Relaxed structures from a DFT study of Si at the Σ5 (210)[001] symmetric tilt grain boundary in bcc Mo

They can include metastable forms and reference structures, such as a clean host or a free molecule. Learned potentials proposed many of the starting structures, and made any amorphous part.

A periodic cell (145 Mo and 1 Si atoms), relaxed in r2SCAN with the first 21 atoms held:
146
Lattice="12.6031 0 0 0 7.0453 0 0 0 26.1918" pbc="T T T"
Mo 9.452 1.679 0
Mo 4.401 1.765 0.131
Mo 6.965 1.769 0.29
Mo 2.405 4.184 1.033
Mo 5.536 4.225 1.046
Mo 8.645 4.182 1.039
Mo 11.814 4.15 1.012
Mo 0.781 6.439 1.406
Mo 10.29 6.401 1.434
Mo 7.126 6.347 1.508
Mo 3.927 6.376 1.476
Mo 11.779 6.347 24.684
Mo 2.375 6.376 24.716
Mo 5.52 6.439 24.786
Mo 8.614 6.401 24.758
Mo 0.765 4.225 25.146
Mo 3.897 4.184 25.158
Mo 7.091 4.15 25.18
Mo 10.26 4.182 25.152
Mo 11.94 1.769 25.902
Mo 1.901 1.765 26.061
Mo 11.825 1.424 2.276
Mo 2.421 1.411 2.369
Mo 8.666 1.397 2.446
Mo 5.527 1.392 2.478
Mo 0.811 3.536 3.044
Mo 10.246 3.532 3.044
Mo 3.968 3.539 3.07
Mo 7.093 3.531 3.081
Mo 2.37 5.672 3.71
Mo 5.522 5.661 3.728
Mo 8.687 5.66 3.709
Mo 11.838 5.676 3.674
Mo 0.799 0.702 4.421
Mo 3.938 0.703 4.449
Mo 7.104 0.698 4.449
Mo 10.27 0.698 4.427
Mo 11.834 2.838 5.127
Mo 2.365 2.84 5.153
Mo 5.517 2.845 5.175
Mo 8.684 2.84 5.153
Mo 0.798 4.942 5.84
Mo 3.936 4.946 5.846
Mo 10.263 4.939 5.823
Mo 7.101 4.956 5.842
Mo 5.506 0.012 6.542
Mo 8.693 0.011 6.529
Mo 11.837 0.006 6.538
Mo 2.357 0.006 6.566
Mo 7.098 2.124 7.237
Mo 0.795 2.118 7.27
Mo 3.932 2.122 7.271
Mo 10.262 2.117 7.25
Mo 5.512 4.232 7.929
Mo 8.681 4.227 7.908
Mo 2.365 4.219 7.977
Mo 11.829 4.218 7.953
Mo 7.093 6.379 8.63
Mo 10.27 6.357 8.638
Mo 0.793 6.356 8.686
Mo 3.923 6.362 8.664
Mo 5.499 1.42 9.349
Mo 8.689 1.42 9.338
Mo 2.359 1.381 9.423
Mo 11.826 1.383 9.398
Mo 7.095 3.54 10
Mo 10.212 3.53 10.039
Mo 0.784 3.527 10.072
Mo 3.969 3.537 10.064
Mo 5.537 5.693 10.633
Mo 8.664 5.689 10.593
Mo 2.411 5.641 10.811
Mo 11.753 5.649 10.758
Si 7.102 0.75 11.424
Mo 10.184 0.693 11.633
Mo 0.797 0.603 11.683
Mo 3.99 0.678 11.658
Mo 11.769 2.849 12.057
Mo 2.392 2.868 12.07
Mo 5.581 2.853 12.05
Mo 8.605 2.866 12.055
Mo 7.168 5.449 12.739
Mo 9.708 5.26 13.002
Mo 4.647 5.241 13.079
Mo 12.193 5.252 13.266
Mo 2.164 5.252 13.354
Mo 0.796 2.813 14.13
Mo 3.921 2.835 14.137
Mo 10.259 2.845 14.13
Mo 7.081 2.992 14.146
Mo 5.525 0.644 14.586
Mo 8.657 0.626 14.568
Mo 2.376 0.683 14.589
Mo 11.795 0.674 14.564
Mo 7.079 5.651 15.344
Mo 10.278 5.649 15.477
Mo 3.917 5.655 15.521
Mo 0.787 5.658 15.577
Mo 8.668 3.529 16.148
Mo 2.349 3.513 16.17
Mo 5.497 3.529 16.159
Mo 11.827 3.51 16.156
Mo 0.782 1.396 16.816
Mo 3.944 1.389 16.824
Mo 7.083 1.382 16.766
Mo 10.226 1.385 16.801
Mo 2.365 6.352 17.547
Mo 5.521 6.352 17.54
Mo 8.649 6.353 17.524
Mo 11.803 6.353 17.536
Mo 7.084 4.222 18.232
Mo 10.229 4.219 18.238
Mo 0.783 4.212 18.271
Mo 3.939 4.217 18.262
Mo 2.363 2.106 18.943
Mo 5.512 2.113 18.939
Mo 8.649 2.114 18.927
Mo 11.801 2.106 18.929
Mo 0.78 0.001 19.64
Mo 7.079 0.005 19.644
Mo 10.212 0.003 19.632
Mo 3.948 0.003 19.658
Mo 11.8 4.942 20.344
Mo 2.363 4.941 20.359
Mo 5.511 4.938 20.37
Mo 8.648 4.939 20.357
Mo 0.775 2.835 21.019
Mo 10.218 2.836 21.02
Mo 3.934 2.833 21.052
Mo 7.076 2.835 21.058
Mo 11.798 0.694 21.737
Mo 2.362 0.694 21.755
Mo 5.508 0.698 21.779
Mo 8.637 0.696 21.76
Mo 0.778 5.654 22.463
Mo 3.934 5.666 22.494
Mo 7.074 5.673 22.513
Mo 10.219 5.657 22.468
Mo 2.334 3.533 23.129
Mo 8.664 3.532 23.141
Mo 11.813 3.527 23.109
Mo 5.497 3.53 23.156
Mo 0.77 1.386 23.714
Mo 10.238 1.398 23.739
Mo 3.877 1.408 23.823
Mo 7.085 1.422 23.913

A periodic cell (146 Mo and 1 Si atoms), relaxed in r2SCAN with the first 21 atoms held:
147
Lattice="12.6031 0 0 0 7.0453 0 0 0 26.1918" pbc="T T T"
Mo 9.452 1.679 0
Mo 4.401 1.765 0.131
Mo 6.965 1.769 0.29
Mo 2.405 4.184 1.033
Mo 5.536 4.225 1.046
Mo 8.645 4.182 1.039
Mo 11.814 4.15 1.012
Mo 0.781 6.439 1.406
Mo 10.29 6.401 1.434
Mo 7.126 6.347 1.508
Mo 3.927 6.376 1.476
Mo 11.779 6.347 24.684
Mo 2.375 6.376 24.716
Mo 5.52 6.439 24.786
Mo 8.614 6.401 24.758
Mo 0.765 4.225 25.146
Mo 3.897 4.184 25.158
Mo 7.091 4.15 25.18
Mo 10.26 4.182 25.152
Mo 11.94 1.769 25.902
Mo 1.901 1.765 26.061
Mo 11.844 1.419 2.262
Mo 2.459 1.407 2.362
Mo 8.685 1.391 2.443
Mo 5.559 1.383 2.48
Mo 0.844 3.525 3.009
Mo 10.268 3.523 3.022
Mo 4.01 3.535 3.06
Mo 7.124 3.527 3.083
Mo 11.878 5.668 3.636
Mo 2.426 5.665 3.684
Mo 5.574 5.654 3.738
Mo 8.72 5.656 3.709
Mo 0.858 0.696 4.372
Mo 4.003 0.697 4.439
Mo 10.312 0.691 4.397
Mo 7.151 0.694 4.455
Mo 2.446 2.835 5.114
Mo 11.89 2.832 5.072
Mo 5.589 2.837 5.19
Mo 8.73 2.835 5.152
Mo 0.879 4.94 5.772
Mo 4.03 4.943 5.833
Mo 10.321 4.932 5.778
Mo 7.172 4.945 5.852
Mo 2.464 0.005 6.51
Mo 11.906 0 6.454
Mo 8.751 7.044 6.533
Mo 5.607 0.004 6.579
Mo 0.899 2.116 7.178
Mo 10.334 2.116 7.189
Mo 4.037 2.116 7.255
Mo 7.175 2.112 7.273
Mo 11.924 4.224 7.84
Mo 2.483 4.221 7.89
Mo 8.765 4.225 7.943
Mo 5.626 4.219 7.981
Mo 10.348 6.334 8.554
Mo 0.922 6.355 8.567
Mo 7.208 6.343 8.696
Mo 4.068 6.358 8.653
Mo 11.976 1.417 9.211
Mo 8.778 1.388 9.324
Mo 2.493 1.403 9.351
Mo 5.633 1.378 9.435
Mo 0.901 3.529 9.953
Mo 4.043 3.526 10.044
Mo 10.373 3.537 9.963
Mo 7.227 3.518 10.088
Mo 11.982 5.653 10.542
Mo 2.479 5.656 10.605
Mo 5.642 5.619 10.829
Mo 8.865 5.621 10.758
Mo 10.569 0.733 11.204
Mo 0.968 0.696 11.555
Mo 4.085 0.666 11.632
Mo 7.225 0.576 11.683
Mo 8.778 2.751 12.037
Mo 11.937 2.818 11.977
Mo 2.4 2.918 12.052
Mo 5.556 2.904 12.093
Mo 0.725 5.312 12.789
Mo 10.825 5.013 12.867
Si 9.453 0.03 13.095
Mo 3.151 5.499 13.095
Mo 8.077 5.015 13.321
Mo 5.577 5.311 13.405
Mo 0.748 2.904 14.098
Mo 3.903 2.919 14.139
Mo 6.97 2.818 14.215
Mo 10.13 2.753 14.157
Mo 11.681 0.574 14.509
Mo 2.22 0.668 14.56
Mo 5.335 0.696 14.638
Mo 8.336 0.733 14.988
Mo 0.665 5.619 15.367
Mo 10.043 5.621 15.432
Mo 3.823 5.659 15.586
Mo 6.924 5.654 15.651
Mo 2.258 3.527 16.147
Mo 11.677 3.519 16.104
Mo 5.398 3.529 16.238
Mo 8.529 3.537 16.228
Mo 0.667 1.379 16.758
Mo 3.809 1.404 16.842
Mo 10.127 1.387 16.868
Mo 6.928 1.418 16.98
Mo 11.698 6.343 17.496
Mo 2.236 6.359 17.54
Mo 8.558 6.334 17.638
Mo 5.381 6.356 17.626
Mo 0.679 4.218 18.212
Mo 10.143 4.225 18.249
Mo 3.822 4.222 18.303
Mo 6.984 4.225 18.351
Mo 2.263 2.118 18.935
Mo 11.729 2.113 18.921
Mo 5.402 2.117 19.013
Mo 8.571 2.117 19.003
Mo 0.694 0.004 19.612
Mo 3.837 0.006 19.683
Mo 6.998 0.002 19.738
Mo 10.155 0 19.66
Mo 11.735 4.944 20.339
Mo 2.274 4.943 20.361
Mo 5.426 4.941 20.421
Mo 8.587 4.934 20.412
Mo 0.71 2.837 21.002
Mo 10.172 2.837 21.041
Mo 3.855 2.836 21.076
Mo 7.012 2.834 21.12
Mo 11.754 0.694 21.738
Mo 2.299 0.698 21.753
Mo 5.444 0.697 21.819
Mo 8.592 0.693 21.796
Mo 0.73 5.654 22.454
Mo 3.877 5.664 22.508
Mo 10.186 5.658 22.485
Mo 7.028 5.671 22.557
Mo 2.296 3.535 23.133
Mo 11.785 3.528 23.109
Mo 5.461 3.526 23.184
Mo 8.64 3.524 23.168
Mo 0.742 1.383 23.713
Mo 10.219 1.394 23.75
Mo 3.841 1.407 23.828
Mo 7.057 1.421 23.933

A slab (146 Mo and 1 Si atoms), relaxed in r2SCAN with the first 21 atoms held:
147
Lattice="12.6031 0 0 0 7.0453 0 0 0 38.36" pbc="T T F"
Mo 2.376 6.385 17.696
Mo 5.518 6.445 17.735
Mo 8.611 6.407 17.716
Mo 11.773 6.369 17.674
Mo 0.765 4.234 18.107
Mo 3.894 4.19 18.112
Mo 7.087 4.167 18.13
Mo 10.257 4.192 18.113
Mo 11.947 1.785 18.876
Mo 1.913 1.766 19.008
Mo 9.458 1.677 19.153
Mo 4.397 1.759 19.28
Mo 6.964 1.787 19.431
Mo 2.398 4.194 20.187
Mo 5.528 4.236 20.19
Mo 8.638 4.195 20.188
Mo 11.805 4.174 20.171
Mo 0.776 6.447 20.563
Mo 3.915 6.391 20.597
Mo 7.118 6.372 20.633
Mo 10.282 6.41 20.575
Mo 5.481 4.862 6.5
Mo 8.65 4.86 6.497
Mo 0.768 2.691 7.138
Mo 3.972 2.864 7.113
Mo 7.067 2.869 7.06
Mo 10.162 2.866 7.109
Mo 2.328 0.791 7.702
Mo 5.486 0.785 7.721
Mo 8.65 0.784 7.717
Mo 11.809 0.792 7.699
Mo 7.067 5.637 8.32
Mo 3.933 5.656 8.335
Mo 10.202 5.657 8.33
Mo 0.767 5.748 8.42
Mo 2.341 3.552 9.048
Mo 11.796 3.553 9.044
Mo 5.494 3.529 9.12
Mo 8.642 3.529 9.116
Mo 0.767 1.427 9.794
Mo 3.904 1.415 9.778
Mo 7.067 1.397 9.782
Mo 10.232 1.416 9.771
Mo 2.331 6.348 10.459
Mo 5.479 6.349 10.503
Mo 8.656 6.349 10.497
Mo 11.806 6.349 10.455
Mo 0.767 4.239 11.176
Mo 3.912 4.247 11.189
Mo 7.067 4.249 11.216
Mo 10.224 4.248 11.18
Mo 2.347 2.127 11.891
Mo 5.497 2.127 11.915
Mo 8.637 2.127 11.91
Mo 11.792 2.127 11.886
Mo 0.77 0.017 12.575
Mo 3.926 0.02 12.603
Mo 7.065 0.026 12.628
Mo 10.208 0.019 12.59
Mo 2.346 4.963 13.306
Mo 5.496 4.953 13.329
Mo 8.637 4.954 13.322
Mo 11.792 4.963 13.296
Mo 7.066 2.849 14.027
Mo 0.768 2.856 13.96
Mo 3.921 2.854 13.999
Mo 10.214 2.856 13.978
Mo 2.351 0.712 14.714
Mo 5.496 0.71 14.736
Mo 8.633 0.707 14.724
Mo 11.792 0.712 14.699
Mo 0.769 5.675 15.411
Mo 3.923 5.681 15.441
Mo 10.214 5.675 15.427
Mo 7.065 5.685 15.47
Mo 5.486 3.544 16.111
Mo 8.659 3.546 16.103
Mo 2.324 3.555 16.085
Mo 11.808 3.55 16.071
Mo 0.764 1.406 16.666
Mo 10.239 1.411 16.7
Mo 3.874 1.421 16.77
Mo 7.082 1.432 16.866
Mo 11.808 1.435 21.443
Mo 2.417 1.421 21.524
Mo 5.528 1.409 21.633
Mo 8.656 1.413 21.603
Mo 0.803 3.542 22.181
Mo 7.088 3.548 22.226
Mo 3.967 3.556 22.213
Mo 10.235 3.55 22.195
Mo 11.83 5.686 22.834
Mo 2.368 5.681 22.862
Mo 5.52 5.675 22.887
Mo 8.679 5.678 22.875
Mo 0.796 0.711 23.567
Mo 3.939 0.711 23.584
Mo 7.1 0.714 23.603
Mo 10.263 0.709 23.567
Mo 2.371 2.853 24.301
Mo 5.521 2.862 24.343
Mo 8.68 2.857 24.319
Mo 11.831 2.854 24.279
Mo 0.798 4.946 24.962
Mo 3.94 4.96 24.996
Mo 7.099 4.96 24.991
Mo 10.259 4.957 24.979
Mo 2.365 0.026 25.702
Mo 5.518 0.02 25.719
Mo 8.683 0.024 25.712
Mo 11.835 0.025 25.676
Mo 0.796 2.138 26.392
Mo 3.94 2.126 26.408
Mo 7.1 2.135 26.412
Mo 10.257 2.124 26.389
Mo 2.374 4.25 27.115
Mo 5.525 4.255 27.129
Mo 8.672 4.251 27.113
Mo 11.83 4.254 27.094
Mo 7.104 6.342 27.816
Mo 10.239 6.348 27.815
Mo 0.789 6.355 27.774
Mo 3.965 6.356 27.833
Mo 2.377 1.404 28.544
Mo 5.548 1.423 28.516
Mo 8.668 1.425 28.53
Mo 11.809 1.41 28.508
Mo 0.789 3.521 29.211
Mo 3.965 3.506 29.231
Mo 10.247 3.524 29.185
Mo 7.106 3.566 29.247
Mo 8.674 5.686 29.947
Mo 2.381 5.63 29.952
Mo 5.541 5.689 29.95
Mo 11.813 5.651 29.958
Mo 0.737 0.738 30.605
Mo 4.007 0.779 30.641
Mo 7.103 0.766 30.553
Mo 10.231 0.811 30.585
Mo 5.504 2.863 31.201
Mo 8.738 2.874 31.197
Mo 2.343 2.859 31.335
Mo 11.828 2.889 31.261
Mo 3.879 4.929 31.837
Mo 10.298 4.869 31.807
Mo 0.83 4.906 31.87
Si 2.359 6.974 32.344

A slab (146 Mo and 1 Si atoms), relaxed in r2SCAN with the first 21 atoms held:
147
Lattice="12.6031 0 0 0 7.0453 0 0 0 38.36" pbc="T T F"
Mo 2.376 6.385 17.696
Mo 5.518 6.445 17.735
Mo 8.611 6.407 17.716
Mo 11.773 6.369 17.674
Mo 0.765 4.234 18.107
Mo 3.894 4.19 18.112
Mo 7.087 4.167 18.13
Mo 10.257 4.192 18.113
Mo 11.947 1.785 18.876
Mo 1.913 1.766 19.008
Mo 9.458 1.677 19.153
Mo 4.397 1.759 19.28
Mo 6.964 1.787 19.431
Mo 2.398 4.194 20.187
Mo 5.528 4.236 20.19
Mo 8.638 4.195 20.188
Mo 11.805 4.174 20.171
Mo 0.776 6.447 20.563
Mo 3.915 6.391 20.597
Mo 7.118 6.372 20.633
Mo 10.282 6.41 20.575
Mo 5.417 4.836 6.481
Mo 8.594 4.878 6.488
Si 2.407 4.835 6.598
Mo 7.049 2.888 7.038
Mo 0.834 2.826 7.127
Mo 3.96 2.818 7.096
Mo 10.151 2.86 7.105
Mo 2.332 0.728 7.669
Mo 5.522 0.782 7.732
Mo 8.653 0.805 7.697
Mo 11.78 0.757 7.718
Mo 7.081 5.646 8.317
Mo 0.742 5.717 8.343
Mo 10.208 5.676 8.336
Mo 3.969 5.686 8.405
Mo 11.791 3.559 9.037
Mo 2.34 3.531 9.062
Mo 5.503 3.525 9.129
Mo 8.642 3.525 9.105
Mo 0.759 1.409 9.762
Mo 3.909 1.414 9.778
Mo 7.071 1.407 9.777
Mo 10.235 1.417 9.768
Mo 5.494 6.35 10.531
Mo 8.649 6.346 10.48
Mo 11.787 6.349 10.474
Mo 2.327 6.351 10.481
Mo 0.76 4.251 11.165
Mo 3.92 4.253 11.206
Mo 7.07 4.252 11.217
Mo 10.223 4.25 11.178
Mo 2.344 2.13 11.882
Mo 5.494 2.131 11.917
Mo 8.639 2.127 11.907
Mo 11.794 2.131 11.88
Mo 0.77 0.02 12.571
Mo 3.926 0.026 12.61
Mo 7.068 0.031 12.632
Mo 10.213 0.024 12.59
Mo 5.494 4.949 13.336
Mo 2.345 4.961 13.308
Mo 8.639 4.956 13.321
Mo 11.792 4.962 13.3
Mo 0.767 2.858 13.956
Mo 3.918 2.853 14.004
Mo 7.067 2.854 14.028
Mo 10.214 2.857 13.976
Mo 2.349 0.712 14.714
Mo 5.495 0.71 14.738
Mo 8.632 0.709 14.727
Mo 11.791 0.713 14.696
Mo 0.769 5.675 15.41
Mo 3.923 5.681 15.442
Mo 10.215 5.676 15.425
Mo 7.066 5.685 15.472
Mo 5.487 3.544 16.115
Mo 8.66 3.547 16.103
Mo 11.808 3.549 16.071
Mo 2.323 3.554 16.086
Mo 0.763 1.406 16.666
Mo 10.24 1.412 16.698
Mo 3.873 1.42 16.771
Mo 7.083 1.432 16.862
Mo 11.807 1.436 21.444
Mo 2.418 1.423 21.524
Mo 5.529 1.41 21.633
Mo 8.655 1.415 21.605
Mo 0.802 3.543 22.18
Mo 3.968 3.557 22.212
Mo 7.088 3.55 22.226
Mo 10.234 3.552 22.195
Mo 11.829 5.688 22.835
Mo 2.368 5.683 22.859
Mo 5.521 5.678 22.887
Mo 8.68 5.679 22.876
Mo 0.795 0.712 23.563
Mo 3.939 0.713 23.581
Mo 7.102 0.715 23.603
Mo 10.263 0.71 23.568
Mo 2.37 2.857 24.297
Mo 5.523 2.864 24.341
Mo 8.68 2.86 24.326
Mo 11.829 2.855 24.278
Mo 0.795 4.949 24.959
Mo 3.942 4.965 24.992
Mo 7.101 4.963 24.992
Mo 10.258 4.96 24.981
Mo 2.364 0.03 25.694
Mo 5.522 0.027 25.721
Mo 8.683 0.026 25.714
Mo 11.832 0.03 25.68
Mo 0.797 2.136 26.387
Mo 3.942 2.125 26.4
Mo 7.101 2.133 26.416
Mo 10.257 2.124 26.394
Mo 2.371 4.256 27.099
Mo 5.53 4.256 27.124
Mo 8.672 4.255 27.117
Mo 11.826 4.254 27.091
Mo 0.796 6.349 27.77
Mo 7.101 6.347 27.823
Mo 3.958 6.353 27.828
Mo 10.242 6.352 27.82
Mo 2.376 1.41 28.535
Mo 5.536 1.427 28.534
Mo 8.666 1.426 28.529
Mo 11.823 1.409 28.53
Mo 0.798 3.534 29.181
Mo 3.951 3.529 29.196
Mo 10.249 3.528 29.191
Mo 7.1 3.571 29.245
Mo 2.379 5.658 29.97
Mo 5.527 5.701 29.956
Mo 8.673 5.7 29.952
Mo 11.82 5.656 29.966
Mo 0.798 0.773 30.571
Mo 3.968 0.807 30.608
Mo 7.1 0.769 30.573
Mo 10.231 0.806 30.603
Mo 5.474 2.876 31.191
Mo 8.727 2.874 31.188
Mo 2.352 2.887 31.271
Mo 11.847 2.884 31.268
Mo 3.909 4.894 31.8
Mo 10.291 4.895 31.796
Mo 0.795 4.778 31.853

A slab (145 Mo and 1 Si atoms), relaxed in r2SCAN with the first 21 atoms held:
146
Lattice="12.6031 0 0 0 7.0453 0 0 0 38.36" pbc="T T F"
Mo 2.376 6.385 17.696
Mo 5.518 6.445 17.735
Mo 8.611 6.407 17.716
Mo 11.773 6.369 17.674
Mo 0.765 4.234 18.107
Mo 3.894 4.19 18.112
Mo 7.087 4.167 18.13
Mo 10.257 4.192 18.113
Mo 11.947 1.785 18.876
Mo 1.913 1.766 19.008
Mo 9.458 1.677 19.153
Mo 4.397 1.759 19.28
Mo 6.964 1.787 19.431
Mo 2.398 4.194 20.187
Mo 5.528 4.236 20.19
Mo 8.638 4.195 20.188
Mo 11.805 4.174 20.171
Mo 0.776 6.447 20.563
Mo 3.915 6.391 20.597
Mo 7.118 6.372 20.633
Mo 10.282 6.41 20.575
Mo 5.482 4.863 6.5
Mo 8.651 4.861 6.496
Mo 0.768 2.692 7.138
Mo 3.972 2.865 7.112
Mo 7.068 2.87 7.059
Mo 10.163 2.868 7.109
Mo 2.329 0.792 7.702
Mo 5.486 0.787 7.721
Mo 8.65 0.786 7.716
Mo 11.81 0.794 7.699
Mo 7.067 5.638 8.319
Mo 3.934 5.657 8.335
Mo 10.203 5.659 8.329
Mo 0.768 5.75 8.419
Mo 2.341 3.553 9.048
Mo 11.796 3.554 9.043
Mo 5.494 3.531 9.119
Mo 8.642 3.53 9.115
Mo 0.768 1.428 9.794
Mo 3.905 1.416 9.777
Mo 7.068 1.398 9.781
Mo 10.232 1.417 9.771
Mo 2.332 6.349 10.459
Mo 5.48 6.35 10.502
Mo 8.656 6.35 10.496
Mo 11.806 6.35 10.455
Mo 0.768 4.24 11.176
Mo 3.912 4.248 11.189
Mo 10.225 4.249 11.179
Mo 7.067 4.25 11.215
Mo 2.347 2.128 11.891
Mo 5.497 2.129 11.914
Mo 8.637 2.128 11.909
Mo 11.792 2.128 11.885
Mo 0.77 0.018 12.575
Mo 3.926 0.021 12.603
Mo 7.066 0.027 12.628
Mo 10.209 0.02 12.59
Mo 2.347 4.964 13.305
Mo 5.496 4.954 13.329
Mo 8.637 4.955 13.322
Mo 11.793 4.964 13.295
Mo 0.768 2.857 13.96
Mo 3.921 2.855 13.998
Mo 7.067 2.85 14.026
Mo 10.214 2.857 13.978
Mo 2.351 0.713 14.714
Mo 5.496 0.711 14.736
Mo 8.633 0.708 14.724
Mo 11.792 0.712 14.699
Mo 0.769 5.675 15.411
Mo 3.923 5.68 15.441
Mo 10.214 5.675 15.427
Mo 7.066 5.685 15.47
Mo 5.486 3.545 16.111
Mo 8.66 3.547 16.102
Mo 2.324 3.555 16.085
Mo 11.808 3.55 16.071
Mo 0.764 1.406 16.666
Mo 10.239 1.411 16.7
Mo 3.875 1.42 16.77
Mo 7.082 1.432 16.865
Mo 11.808 1.437 21.44
Mo 2.417 1.421 21.522
Mo 5.529 1.408 21.632
Mo 8.657 1.413 21.605
Mo 0.802 3.545 22.184
Mo 7.09 3.55 22.23
Mo 3.968 3.555 22.214
Mo 10.234 3.551 22.196
Mo 11.83 5.688 22.832
Mo 2.371 5.681 22.853
Mo 5.524 5.676 22.887
Mo 8.681 5.678 22.879
Mo 0.796 0.712 23.561
Mo 3.942 0.713 23.585
Mo 7.102 0.715 23.605
Mo 10.262 0.711 23.572
Mo 2.373 2.857 24.292
Mo 5.525 2.862 24.34
Mo 8.681 2.856 24.329
Mo 11.827 2.853 24.276
Mo 0.796 4.951 24.963
Mo 3.946 4.963 24.991
Mo 7.102 4.963 25.002
Mo 10.256 4.956 24.981
Mo 2.371 0.032 25.683
Mo 5.525 0.026 25.719
Mo 8.686 0.02 25.721
Mo 11.832 0.028 25.674
Mo 0.798 2.132 26.382
Mo 3.946 2.129 26.4
Mo 7.105 2.132 26.421
Mo 10.254 2.129 26.412
Mo 2.375 4.254 27.091
Mo 5.533 4.252 27.13
Mo 8.674 4.251 27.129
Mo 11.829 4.252 27.086
Mo 3.958 6.348 27.829
Mo 10.24 6.35 27.813
Mo 0.799 6.351 27.769
Mo 7.098 6.35 27.827
Mo 2.378 1.408 28.529
Mo 5.546 1.418 28.539
Mo 8.673 1.409 28.533
Mo 11.819 1.413 28.518
Mo 0.811 3.525 29.171
Mo 3.95 3.526 29.203
Mo 10.252 3.532 29.234
Mo 7.1 3.559 29.263
Mo 11.88 5.685 29.894
Mo 2.388 5.648 29.986
Mo 5.517 5.677 29.968
Mo 8.654 5.715 29.954
Mo 10.243 0.728 30.626
Mo 0.829 0.782 30.57
Mo 3.961 0.805 30.611
Mo 7.089 0.757 30.582
Mo 8.746 2.824 31.172
Mo 11.87 2.815 31.205
Mo 5.461 2.859 31.199
Mo 2.356 2.889 31.265
Si 10.319 4.833 31.7
Mo 0.722 4.834 31.819
Mo 3.9 4.878 31.817

A slab (145 Mo and 1 Si atoms), relaxed in r2SCAN with the first 21 atoms held:
146
Lattice="12.6031 0 0 0 7.0453 0 0 0 38.36" pbc="T T F"
Mo 2.376 6.385 17.696
Mo 5.518 6.445 17.735
Mo 8.611 6.407 17.716
Mo 11.773 6.369 17.674
Mo 0.765 4.234 18.107
Mo 3.894 4.19 18.112
Mo 7.087 4.167 18.13
Mo 10.257 4.192 18.113
Mo 11.947 1.785 18.876
Mo 1.913 1.766 19.008
Mo 9.458 1.677 19.153
Mo 4.397 1.759 19.28
Mo 6.964 1.787 19.431
Mo 2.398 4.194 20.187
Mo 5.528 4.236 20.19
Mo 8.638 4.195 20.188
Mo 11.805 4.174 20.171
Mo 0.776 6.447 20.563
Mo 3.915 6.391 20.597
Mo 7.118 6.372 20.633
Mo 10.282 6.41 20.575
Mo 8.575 4.863 6.507
Si 5.517 4.845 6.598
Mo 0.764 2.7 7.147
Mo 3.995 2.806 7.136
Mo 7.087 2.818 7.103
Mo 10.161 2.882 7.105
Mo 5.493 0.702 7.677
Mo 2.326 0.783 7.709
Mo 8.678 0.806 7.717
Mo 11.809 0.776 7.715
Mo 10.212 5.644 8.31
Mo 0.745 5.734 8.419
Mo 3.897 5.681 8.37
Mo 7.122 5.658 8.394
Mo 2.34 3.543 9.034
Mo 11.8 3.554 9.036
Mo 5.491 3.535 9.072
Mo 8.651 3.528 9.123
Mo 0.778 1.417 9.798
Mo 3.909 1.404 9.777
Mo 7.062 1.4 9.782
Mo 10.234 1.412 9.772
Mo 2.329 6.347 10.465
Mo 5.48 6.347 10.503
Mo 8.657 6.348 10.497
Mo 11.805 6.347 10.46
Mo 0.77 4.235 11.176
Mo 3.911 4.241 11.185
Mo 7.069 4.247 11.221
Mo 10.229 4.245 11.186
Mo 2.35 2.126 11.89
Mo 5.496 2.134 11.893
Mo 8.637 2.126 11.909
Mo 11.794 2.13 11.886
Mo 0.773 0.015 12.584
Mo 3.927 0.014 12.597
Mo 7.066 0.024 12.632
Mo 10.213 0.02 12.598
Mo 5.496 4.95 13.325
Mo 2.349 4.963 13.3
Mo 8.638 4.955 13.316
Mo 11.794 4.962 13.298
Mo 3.922 2.849 13.998
Mo 7.066 2.847 14.03
Mo 0.768 2.854 13.963
Mo 10.216 2.855 13.982
Mo 2.351 0.712 14.714
Mo 5.496 0.71 14.733
Mo 8.633 0.707 14.723
Mo 11.793 0.712 14.697
Mo 0.77 5.673 15.415
Mo 3.924 5.679 15.439
Mo 10.216 5.674 15.434
Mo 7.066 5.686 15.473
Mo 5.486 3.544 16.11
Mo 8.659 3.548 16.097
Mo 11.808 3.548 16.069
Mo 2.325 3.553 16.082
Mo 0.764 1.404 16.669
Mo 10.237 1.41 16.702
Mo 3.876 1.419 16.771
Mo 7.082 1.433 16.869
Mo 11.808 1.434 21.444
Mo 2.417 1.421 21.524
Mo 5.528 1.408 21.633
Mo 8.655 1.413 21.605
Mo 0.802 3.54 22.18
Mo 7.088 3.548 22.226
Mo 10.234 3.55 22.195
Mo 3.968 3.555 22.212
Mo 11.829 5.685 22.835
Mo 2.368 5.68 22.859
Mo 5.521 5.675 22.888
Mo 8.68 5.676 22.877
Mo 0.795 0.709 23.564
Mo 3.939 0.71 23.582
Mo 7.102 0.712 23.604
Mo 10.263 0.707 23.569
Mo 2.369 2.853 24.296
Mo 5.522 2.861 24.341
Mo 8.679 2.857 24.326
Mo 11.828 2.852 24.279
Mo 0.795 4.945 24.959
Mo 3.942 4.961 24.992
Mo 7.101 4.959 24.993
Mo 10.257 4.956 24.981
Mo 2.364 0.026 25.695
Mo 5.521 0.023 25.722
Mo 8.682 0.022 25.714
Mo 11.832 0.026 25.68
Mo 0.796 2.131 26.387
Mo 3.942 2.12 26.401
Mo 7.101 2.129 26.417
Mo 10.257 2.12 26.395
Mo 8.672 4.25 27.118
Mo 11.826 4.249 27.092
Mo 2.371 4.251 27.1
Mo 5.529 4.251 27.125
Mo 0.796 6.344 27.771
Mo 3.958 6.348 27.829
Mo 7.101 6.342 27.824
Mo 10.241 6.346 27.822
Mo 2.376 1.405 28.536
Mo 5.535 1.422 28.535
Mo 8.666 1.421 28.53
Mo 11.822 1.403 28.531
Mo 0.798 3.529 29.183
Mo 3.951 3.523 29.197
Mo 10.248 3.522 29.192
Mo 7.1 3.565 29.246
Mo 2.378 5.652 29.972
Mo 5.527 5.695 29.957
Mo 8.673 5.694 29.953
Mo 11.82 5.65 29.968
Mo 0.798 0.766 30.572
Mo 3.967 0.8 30.61
Mo 7.1 0.763 30.575
Mo 10.231 0.799 30.604
Mo 5.474 2.869 31.192
Mo 8.726 2.868 31.19
Mo 2.351 2.88 31.272
Mo 11.846 2.878 31.269
Mo 3.909 4.888 31.801
Mo 10.29 4.889 31.797
Mo 0.795 4.772 31.854
